Relaxed structures from a DFT study of an N vacancy near the interface of SiO2 on Si3N4

They can include metastable forms and reference structures, such as a clean host or a free molecule. Learned potentials proposed many of the starting structures, and made any amorphous part.

A periodic cell (H22N161O150Si194, charge -1), relaxed in HSE06:
527
Lattice="11.3 11.3 0 -11.3 11.3 0 0.0291 0.0511 25.4063" pbc="T T T"
Si 1.05 7.942 0
O -4.98 10.142 0.138
O 6.309 10.146 0.146
Si 6.872 8.626 0.25
Si -4.423 8.621 0.251
Si -8.071 9.726 0.304
Si 3.224 9.729 0.318
O -0.794 10.586 0.339
O 10.507 10.587 0.312
O -2.278 5.903 0.366
N 1.798 6.474 0.36
O -2.285 17.206 0.364
N 1.802 17.772 0.356
N -0.574 19.167 0.435
N -0.575 7.871 0.454
Si -1.66 2.261 0.695
Si -1.649 13.557 0.705
O 5.005 5.923 0.794
N -7.093 8.368 0.818
N 4.201 8.369 0.823
O 5.012 17.22 0.804
O -0.207 2.952 0.938
N 1.686 9.27 0.893
N 1.689 20.565 0.87
O -0.2 14.253 0.957
Si 1.165 2.03 1.05
N -7.504 11.144 1.077
N 3.787 11.144 1.099
Si 1.168 13.327 1.072
Si -5.162 16.102 1.087
Si 6.145 16.097 1.099
N -2.985 3.106 1.309
Si 3.49 3.839 1.328
Si -5.774 10.913 1.279
Si 5.519 10.913 1.293
N -2.984 14.402 1.296
Si 3.495 15.135 1.339
Si -1.281 6.614 1.426
Si -1.283 17.919 1.418
N -5.015 12.341 1.613
N 6.279 12.341 1.626
O -8.733 13.848 1.669
O 2.573 13.844 1.685
N -6.199 14.816 1.721
N 5.103 14.815 1.738
N -4.659 7.962 1.837
N 6.634 7.963 1.834
N -2.02 12.179 1.837
N 9.273 12.173 1.812
Si -0.664 11.132 1.898
Si 10.633 11.134 1.871
N -0.086 5.508 2.02
Si 1.533 6.136 1.983
N -0.087 16.813 2.012
Si 1.534 17.436 1.978
Si -3.511 12.903 2.078
Si 7.788 12.902 2.082
N 0.698 0.881 2.193
N 0.694 12.184 2.224
N 2.729 4.967 2.342
N 2.723 16.264 2.345
N -4.172 5.282 2.445
Si -6.253 8.421 2.382
Si 5.042 8.42 2.387
N -4.178 16.585 2.432
Si 1.319 9.198 2.594
Si 1.316 20.495 2.567
Si -5.768 13.459 2.716
Si 5.532 13.456 2.737
Si -3.248 3.893 2.827
N -6.078 10.063 2.795
N 5.218 10.059 2.807
Si -3.253 15.198 2.807
N -0.305 21.075 2.835
N -2.137 7.104 2.913
N -0.303 9.777 2.867
Si -7.529 11.026 2.872
Si 3.77 11.023 2.9
N -2.143 18.409 2.904
H -1.018 20.364 2.948
Si -3.891 6.923 2.966
H -1.013 9.059 2.961
Si -3.898 18.225 2.962
N 1.484 7.546 3.089
N 1.487 18.847 3.081
N -4.214 13.85 3.409
N 7.09 13.844 3.42
Si -0.308 4.617 3.477
H 3.627 6.902 3.489
N -8.898 10.185 3.488
N 2.401 10.184 3.531
Si -0.31 15.922 3.467
H 3.63 18.206 3.481
N -6.979 12.571 3.62
N 4.322 12.567 3.646
N 0.893 3.421 3.738
N -6.879 7.491 3.695
N 4.413 7.495 3.701
N 0.885 14.724 3.746
N -1.801 15.152 3.743
Si 0.731 1.689 3.809
N -1.795 3.845 3.764
Si 0.726 12.991 3.842
Si 2.395 4.24 3.853
Si 2.39 15.536 3.857
H -1.538 1.901 4.091
H -1.552 13.179 4.118
N -0.817 1.266 4.395
N -0.819 12.576 4.454
Si -1.641 18.022 4.546
Si -1.63 6.71 4.553
N -4.46 7.367 4.588
N 6.829 7.374 4.583
N -0.132 17.303 4.647
N 2.43 5.666 4.732
N -0.123 5.992 4.658
Si 1.357 6.917 4.737
N 2.424 16.965 4.735
Si 1.354 18.218 4.729
N -9.32 12.433 4.882
N 1.977 12.44 4.912
N 3.443 3.523 4.996
N 3.441 14.821 4.999
N -2.836 5.548 5.142
Si -9.381 10.708 5.077
Si 1.918 10.717 5.125
Si -7.761 13.159 5.098
Si 3.543 13.157 5.13
N -2.857 16.855 5.122
Si -6.043 7.198 5.166
Si 5.249 7.216 5.177
H -3.879 13.762 5.202
H 7.408 13.777 5.224
Si -2.249 4.01 5.497
Si -2.264 15.32 5.46
N 0.347 21.68 5.621
N 0.345 10.411 5.685
Si 10.297 11.576 5.712
Si -0.998 11.604 5.79
Si -3.501 6.843 5.936
N -2.026 7.781 5.853
Si -3.511 18.151 5.93
N -2.038 19.082 5.852
Si 3.313 4.986 5.97
N 4.869 5.672 6.036
N -3.231 14.009 5.957
N 8.055 14.019 5.979
Si 3.321 16.284 5.965
N 4.881 16.959 6.021
N 1.873 7.696 6.218
N -8.192 10.125 6.196
N 8.925 10.681 6.199
N 1.869 18.995 6.212
N 3.091 10.149 6.272
N -2.367 10.682 6.277
H -0.426 4.971 6.43
H -5.723 10.665 6.415
H -0.438 16.291 6.364
H 5.573 10.667 6.458
N -6.221 8.268 6.555
N 5.08 8.286 6.565
N -1.108 15.587 6.646
N -1.098 4.263 6.695
N -7.101 12.826 6.667
N 4.19 12.831 6.703
Si -7.93 8.515 6.792
Si 3.371 8.525 6.814
Si -1.997 9.086 6.9
Si -2.037 20.411 6.877
Si -7.003 11.121 6.951
Si 4.313 11.132 7.022
N -0.544 0.844 7.238
N -0.553 12.147 7.325
Si 0.366 21.917 7.324
N 2.255 5.151 7.364
N -4.292 6.551 7.403
Si 0.37 10.636 7.393
N 2.296 16.463 7.372
Si -5.497 16.585 7.445
Si 5.799 16.564 7.441
N -4.291 17.881 7.406
Si -3.824 13.789 7.549
Si 7.473 13.797 7.583
N -5.225 14.847 7.649
Si 1.835 6.783 7.745
N -3.601 9.161 7.736
Si -3.316 10.896 7.745
N 6.066 14.845 7.672
Si 1.841 18.087 7.741
N 7.721 9.237 7.755
Si 8.092 11.017 7.766
Si -4.964 8.131 7.853
Si 6.357 8.184 7.873
N -4.5 12.171 7.914
N -0.573 20.619 7.944
N -0.536 9.284 7.954
N -9.629 11.48 8.04
N 6.786 12.184 7.954
Si -6.615 13.847 8.074
Si 4.705 13.819 8.124
N 1.642 11.501 8.162
Si -1.028 15.085 8.24
Si -1.064 3.738 8.298
N 3.175 7.672 8.329
N 0.605 14.451 8.274
N 3.18 18.984 8.32
Si 0.543 1.435 8.382
N 0.577 3.102 8.367
Si 0.548 12.789 8.423
N -2.376 2.674 8.523
N -2.362 14.011 8.497
Si 1.943 4.049 8.632
Si 1.979 15.357 8.633
N -7.08 10.829 8.675
N 4.239 10.859 8.746
N 4.907 5.526 8.858
N 0.579 6.944 8.932
N -8.029 14.395 8.85
N 3.283 14.378 8.897
N 4.909 16.843 8.852
N 0.579 18.257 8.914
N -2.42 11.162 9.184
Si -5.643 11.664 9.222
Si 0.244 8.598 9.3
Si 5.744 11.658 9.329
Si 9.327 12.402 9.258
Si 0.222 19.912 9.278
Si 4.314 7.005 9.445
Si -8.721 10.96 9.376
Si 4.308 18.314 9.44
N -5.673 8.145 9.461
N 5.629 8.123 9.47
Si 2.615 10.964 9.451
N -1.102 4.871 9.596
Si -1.887 12.759 9.576
N -1.064 16.149 9.577
H -6.033 16.256 9.613
H 5.269 16.274 9.608
N -6.226 13.146 9.693
N -0.291 0.938 9.806
N 5.107 13.152 9.752
N 1.692 20.839 9.824
N 1.693 9.542 9.87
N -0.212 12.568 9.973
N 1.717 16.148 10.15
H -1.94 16.199 10.074
N 1.707 4.84 10.153
Si 0.237 5.738 10.196
Si 0.252 17.05 10.188
H -1.843 4.67 10.251
N 6.543 10.579 10.302
N -4.834 10.65 10.288
Si -7.769 13.587 10.38
Si 3.572 13.589 10.434
Si 8.372 10.572 10.628
N -8.958 12.304 10.578
Si -3.251 11.186 10.669
N 2.402 12.293 10.684
N 8.477 12.419 10.707
Si -5.425 9.139 10.836
Si 5.869 9.137 10.845
N -0.4 8.672 10.887
N -0.363 19.944 10.881
N 3.861 6.49 11.035
H -2.512 7.035 11.047
N -2.864 12.882 10.967
N 3.875 17.791 11.032
H -2.483 18.315 10.98
Si 0.559 0.787 11.273
Si 2.922 5.022 11.339
Si 2.924 16.328 11.346
Si 0.651 12.159 11.371
Si 1.191 20.49 11.429
Si 1.165 9.207 11.464
N -7.652 14.762 11.681
N 3.651 14.784 11.719
Si -1.337 18.827 11.746
N -0.137 6.246 11.838
Si -1.333 7.531 11.765
N -0.131 17.542 11.829
O -4.242 8.751 11.915
N -6.817 9.166 11.905
N 4.443 9.174 11.901
O 7 8.714 11.982
N -10.349 10.657 12.219
N -2.596 10.769 12.225
Si -7.528 7.634 12.312
Si 3.756 7.642 12.312
N 0.918 10.672 12.271
Si 8.997 12.386 12.298
N -0.571 1.589 12.444
N 2.026 8.011 12.403
N 2.053 19.315 12.389
N 8.746 10.694 12.452
Si -2.223 12.482 12.48
N -0.522 12.902 12.592
O 2.227 5.412 12.769
O 2.232 16.728 12.773
Si 1.148 6.61 12.93
O -5.75 16.036 12.946
Si 1.148 17.925 12.92
Si -3.861 9.948 12.99
Si 7.387 9.941 13.034
N -5.213 11.068 13.019
N 6.045 11.061 13.007
O 5.597 16.03 12.955
Si -6.816 14.817 13.231
N -1.691 8.165 13.318
Si -6.688 10.245 13.296
Si 4.582 10.248 13.3
Si 4.497 14.842 13.262
N -1.703 19.439 13.299
H -1.36 20.398 13.34
O 7.935 13.085 13.366
H -1.115 8.975 13.519
O -8.036 11.125 13.473
O 3.229 11.119 13.508
O -5.911 13.543 13.586
O 5.32 13.52 13.608
Si -9.604 10.753 13.735
O -3.271 12.955 13.654
N -6.639 7.058 13.752
N 4.647 7.072 13.757
Si 1.674 10.746 13.791
Si -5.293 5.963 13.919
O -3.848 6.757 13.895
Si -4.8 12.455 13.938
Si 6.503 12.471 13.853
Si -5.324 17.258 13.921
O -3.853 17.995 13.909
Si 0.017 1.853 14.013
Si 0.101 13.191 14.132
O 1.02 3.109 14.204
O 1.162 14.396 14.205
O 0.834 6.877 14.512
Si -2.894 7.953 14.513
O -10.386 11.899 14.512
O 0.841 18.2 14.499
Si -2.908 19.219 14.498
O 3.506 3.688 14.554
N -3.734 9.454 14.638
O 0.911 11.876 14.62
O 3.571 15.069 14.623
O 1.468 9.43 14.673
N 7.508 9.382 14.666
O 1.527 20.759 14.662
N -6.453 9.56 14.885
N 4.821 9.585 14.902
O -1.179 1.978 15.082
Si -6.786 7.932 15.235
Si 4.511 7.951 15.24
O -1.063 13.461 15.201
O -5.102 5.177 15.334
O -5.176 16.466 15.34
Si 2.15 3.278 15.367
Si 1.518 8.026 15.449
O 6.494 11.852 15.383
Si 2.225 14.606 15.422
Si 1.526 19.351 15.43
O -4.908 11.843 15.453
Si -5.017 10.206 15.614
Si 6.287 10.223 15.601
O 3.04 7.655 15.822
O 3.043 18.954 15.816
O -2.188 19.046 15.937
O -2.204 7.792 15.963
O -8.936 13.174 16.201
O 2.41 13.189 16.246
O -5.678 7.417 16.331
O 5.609 7.423 16.342
O 1.508 4.376 16.426
O 1.512 15.673 16.465
Si -1.121 1.94 16.687
Si -4.973 5.992 16.716
Si -5 17.291 16.714
O -0.797 5.846 16.829
Si -1.066 13.289 16.798
O -0.815 17.092 16.838
O 0.816 8.251 16.881
O 0.818 19.557 16.861
O 0.054 0.983 17.234
Si -2.01 6.822 17.236
O -5.142 9.984 17.23
O 6.149 10.034 17.221
O -2.552 12.844 17.175
O 8.719 12.807 17.165
Si -2.021 18.093 17.219
O -0.809 3.381 17.298
Si 0.163 4.65 17.331
O -3.483 6.129 17.342
Si -9.642 12.209 17.343
O 0.082 12.27 17.274
O -3.499 17.408 17.32
Si 1.688 12.209 17.371
Si 0.194 15.968 17.402
O -9.359 10.591 17.479
O 1.965 10.589 17.486
O -0.733 14.666 17.534
O 5.475 16.447 17.756
O -5.838 16.455 17.775
Si 1.22 9.262 18.093
Si 1.207 20.558 18.084
O -6.613 14.102 18.372
O 4.689 14.109 18.384
Si -5.466 10.781 18.608
Si 5.83 10.795 18.614
Si -3.33 13.096 18.556
Si 7.973 13.093 18.553
O -4.024 14.56 18.591
O 7.287 14.563 18.585
O -1.66 18.814 18.643
O -1.649 7.533 18.662
O -0.2 9.706 18.744
O -6.923 11.47 18.745
O -4.469 12.013 18.718
O -9.042 12.887 18.692
O 2.264 12.888 18.729
Si -5.499 15.221 18.739
Si 5.812 15.222 18.736
O -0.216 20.994 18.729
O 4.373 11.478 18.764
O 6.821 12.029 18.76
O 0.506 4.96 18.866
O 0.578 16.39 18.899
Si -7.482 12.95 19.107
Si 3.827 12.959 19.131
O 2.104 8.412 19.182
O 2.089 19.707 19.18
Si -1.334 20.141 19.533
Si -1.321 8.86 19.551
O -2.259 12.806 19.722
O 9.053 12.81 19.715
O -2.736 9.595 19.784
O 8.553 9.576 19.771
O -5.264 9.848 19.925
O 6.029 9.841 19.918
O 3.83 6.563 20.213
O -5.561 15.917 20.189
O 5.748 15.932 20.181
O 3.838 17.874 20.207
Si 0.705 4.936 20.459
Si 2.488 7.461 20.456
Si 0.734 16.274 20.497
Si 2.502 18.778 20.464
O 1.825 3.803 20.716
O -7.398 13.406 20.654
O 3.918 13.419 20.675
O 1.837 15.116 20.729
O 1.281 6.42 20.829
Si 7.359 9.839 20.847
Si -3.935 9.85 20.858
O 1.313 17.744 20.91
O -0.707 20.039 21.042
Si 4.832 5.611 21.083
O -0.7 8.753 21.06
Si 4.84 16.921 21.078
Si 8.965 12.283 21.242
O -0.665 4.532 21.281
Si -2.335 12.292 21.252
O -0.645 15.848 21.292
Si 3.121 3.24 21.495
O -3.639 11.329 21.505
O 7.662 11.318 21.492
Si 3.131 14.551 21.512
O -1.067 11.363 21.621
O 10.232 11.351 21.608
O 2.834 8.424 21.724
O 2.87 19.757 21.712
O 3.977 4.539 21.953
O -5.508 6.539 21.981
O 5.783 6.528 21.987
O -4.039 8.713 22.008
O 7.252 8.705 22
O -2.332 13.707 22.045
O 8.959 13.691 22.046
O 3.991 15.852 21.957
Si -0.467 9.959 22.149
Si -0.471 21.244 22.132
O 1.112 10.258 22.381
O 1.106 21.549 22.368
Si -1.267 3.545 22.459
Si -1.254 14.854 22.463
O -8.646 13.762 22.805
O 2.664 13.769 22.82
Si -4.489 7.404 22.878
Si 6.803 7.401 22.877
O -0.016 2.691 22.997
Si -9.118 9.198 22.963
Si 2.174 9.192 22.974
O -0.01 13.992 23.004
O -3.211 6.486 23.282
O -3.215 17.787 23.279
O -1.17 9.463 23.512
O -1.175 20.745 23.494
Si 1.407 2.948 23.675
O -1.978 4.329 23.686
Si 1.411 14.245 23.69
O -1.969 15.636 23.69
O 1.456 4.625 23.753
O 1.261 8.144 23.812
O 1.46 15.921 23.761
O 1.278 19.435 23.794
O 3.674 6.552 24.02
O 3.685 17.842 24.023
O -8.081 9.818 24.057
O 3.213 9.812 24.068
Si -2.963 5.366 24.443
N -5.181 7.782 24.4
N 6.113 7.788 24.397
Si -2.964 16.669 24.44
Si 2.54 5.509 24.592
Si 2.549 16.803 24.596
H -1.762 1.844 24.725
H -1.737 13.127 24.738
O 1.508 1.893 24.898
O 1.507 13.191 24.916
O -4.368 4.766 25.033
O -4.37 16.067 25.024
Si -6.584 7.161 25.148
Si 4.709 7.169 25.144
Si -1.334 9.267 25.103
Si -1.337 20.564 25.088
O 3.358 4.243 25.187
O 3.363 15.536 25.196
O -2.85 8.878 25.363
O 8.445 8.884 25.361
Si 1.081 19.287 25.386
